Relaxed structures from a DFT study of a recoiling N atom in AlN (P63mc); wurtzite structure, bonded to 4 Al, 192-atom cell at 0 K, 14° from pointing at a bonded neighbour, on a line that passes 0.4 Å from the Al atom 1.8 Å ahead

They can include metastable forms, forms that only their symmetry keeps from distorting, and reference structures, such as a clean host or a free molecule. Many lattices were held, and may come from another functional. Learned potentials proposed many of the starting structures, and made any amorphous part.

A supercell after a recoil (96 Al and 96 N atoms), relaxed in r2SCAN:
192
Lattice="4.6548 8.0624 -9.9511 -4.6548 -8.0624 -9.9511 -4.6548 13.4373 0" pbc="T T T"
N 0.03 1.929 -18.002
N -1.509 4.616 -17.991
N -3.09 7.299 -17.99
N -4.641 9.981 -17.995
N -3.089 12.663 -17.994
Al -1.537 1.024 -17.407
Al -3.075 3.708 -17.394
Al -0.003 3.692 -17.393
Al -1.551 6.404 -17.386
Al -3.091 9.089 -17.397
Al -4.641 11.769 -17.4
N -1.529 1.035 -15.52
N -3.076 3.711 -15.502
N 0.028 3.715 -15.515
N -4.637 6.398 -15.499
N -1.537 6.396 -15.498
N -6.192 9.084 -15.503
N -3.081 9.082 -15.508
N 0.015 9.088 -15.495
N -4.636 11.769 -15.515
N -1.532 11.77 -15.509
N -3.089 14.467 -15.516
Al -1.529 -0.762 -14.924
Al -3.083 1.916 -14.913
Al 0.02 1.911 -14.91
Al -4.632 4.607 -14.911
Al -1.535 4.609 -14.906
Al 1.57 4.605 -14.908
Al -6.186 7.296 -14.904
Al -3.09 7.297 -14.903
Al 0.004 7.3 -14.901
Al -4.634 9.976 -14.91
Al -1.543 9.987 -14.897
Al -3.087 12.67 -14.919
N -1.534 -0.741 -13.059
N -3.081 12.693 -13.059
N -3.074 -3.45 -12.986
N -4.639 -0.766 -13.017
N -3.089 1.92 -13.015
N 0.018 1.925 -13.014
N -4.636 4.598 -13.017
N -1.529 4.599 -13.016
N 1.567 4.608 -13.019
N -6.189 7.278 -13.014
N -3.082 7.279 -13.015
N 0.016 7.294 -13.012
N -4.632 9.94 -13.04
N -1.539 9.985 -13.001
N 1.567 9.983 -13.007
N 0.02 12.67 -13.015
N -1.535 15.365 -13.021
Al -3.062 -1.641 -12.42
Al -4.641 1.023 -12.43
Al -1.534 1.016 -12.432
Al -6.191 3.707 -12.433
Al -3.085 3.707 -12.427
Al 0.019 3.706 -12.417
Al -7.738 6.388 -12.427
Al -4.633 6.389 -12.423
Al -1.535 6.391 -12.418
Al 1.567 6.4 -12.422
Al -6.168 9.074 -12.416
Al -3.087 9.078 -12.399
Al 0.01 9.091 -12.413
Al -4.634 11.735 -12.393
Al -1.555 11.784 -12.402
Al -3.085 14.45 -12.432
Al 0.014 14.459 -12.429
Al -1.535 17.149 -12.427
N -5.412 11.507 -10.664
N -3.889 11.524 -10.662
N -4.612 -4.353 -10.511
N -6.24 -1.661 -10.531
N -3.255 -1.649 -10.507
N -4.657 1.035 -10.524
N -1.557 1.043 -10.52
N -6.197 3.704 -10.533
N -3.086 3.709 -10.528
N 0.024 3.694 -10.522
N -7.755 6.36 -10.53
N -4.636 6.355 -10.525
N -1.516 6.359 -10.523
N 1.569 6.395 -10.528
N -6.207 8.957 -10.513
N -3.054 8.966 -10.516
N 0.022 9.079 -10.52
N 3.125 9.083 -10.526
N -1.372 11.781 -10.515
N 1.628 11.771 -10.526
N -3.064 14.482 -10.523
N 0.016 14.472 -10.527
N -1.534 17.16 -10.532
N 0.009 19.829 -10.534
Al -3.032 -3.446 -10.084
Al -4.624 9.939 -9.985
Al -1.557 9.983 -9.953
Al -4.628 -6.154 -9.95
Al -6.161 -3.446 -9.943
Al -4.737 -0.747 -9.93
Al -1.751 -0.702 -9.883
Al -6.206 1.925 -9.94
Al -3.106 1.937 -9.936
Al 0.02 1.902 -9.93
Al -7.751 4.586 -9.94
Al -4.642 4.584 -9.938
Al -1.525 4.585 -9.932
Al 1.566 4.605 -9.936
Al -6.195 7.219 -9.937
Al -3.075 7.232 -9.93
Al 0.014 7.29 -9.938
Al 3.118 7.292 -9.94
Al 1.569 9.981 -9.942
Al -2.863 12.731 -9.881
Al 0.106 12.682 -9.929
Al -1.524 15.381 -9.936
Al 1.545 15.37 -9.938
Al 0.011 18.048 -9.938
N -4.648 9.984 -8.06
N -4.658 -0.767 -8.028
N -1.564 -0.754 -8.009
N -6.196 1.917 -8.044
N -3.096 1.92 -8.034
N 0.015 1.917 -8.029
N -4.643 4.597 -8.039
N -1.534 4.597 -8.032
N 1.567 4.607 -8.04
N -6.197 7.28 -8.036
N -3.089 7.274 -8.028
N 0.015 7.292 -8.039
N 3.121 7.297 -8.044
N -1.539 9.986 -8.042
N 1.572 9.987 -8.043
N -3.059 12.694 -8.007
N 0.045 12.679 -8.027
N -1.531 15.364 -8.037
Al -6.149 9.059 -7.461
Al -3.084 9.079 -7.468
Al 0.014 9.087 -7.458
Al -4.63 11.779 -7.479
Al -3.108 -1.625 -7.427
Al -4.649 1.037 -7.437
Al -1.54 1.048 -7.427
Al -6.194 3.706 -7.447
Al -3.089 3.713 -7.441
Al 0.021 3.712 -7.44
Al -7.743 6.386 -7.448
Al -4.634 6.382 -7.442
Al -1.531 6.391 -7.444
Al 1.567 6.399 -7.449
Al -1.512 11.771 -7.441
Al -3.08 14.478 -7.429
Al 0.017 14.467 -7.441
Al -1.536 17.153 -7.444
N -3.094 -1.671 -5.554
N -4.642 6.396 -5.551
N 1.57 6.398 -5.556
N -6.198 9.09 -5.576
N -3.09 9.085 -5.564
N 0.02 9.087 -5.558
N -4.638 11.777 -5.572
N -1.536 1.031 -5.537
N -3.085 3.712 -5.546
N 0.024 3.714 -5.54
N -1.533 6.397 -5.548
N -1.526 11.771 -5.548
N -3.087 14.467 -5.539
Al -1.527 -0.765 -4.965
Al -4.643 4.604 -4.953
Al -1.532 4.609 -4.957
Al -6.194 7.287 -4.964
Al -3.088 7.294 -4.967
Al 0.021 7.295 -4.962
Al -4.633 9.988 -4.976
Al -1.534 9.978 -4.968
Al -3.083 12.669 -4.971
Al -3.091 1.924 -4.949
Al 0.02 1.925 -4.949
Al 1.579 4.613 -4.948
N -1.538 -0.769 -3.071
N 0.018 1.921 -3.052
N -1.528 4.608 -3.059
N -3.091 7.297 -3.071
N -4.644 9.983 -3.079
N -1.54 9.978 -3.07
N -3.091 12.661 -3.073
Al -1.537 1.023 -2.472
Al -3.085 3.715 -2.471
Al 0.022 3.714 -2.477
Al -1.538 6.403 -2.48
Al -3.092 9.086 -2.482
Al -4.64 11.771 -2.48
N -3.096 9.093 -0.582
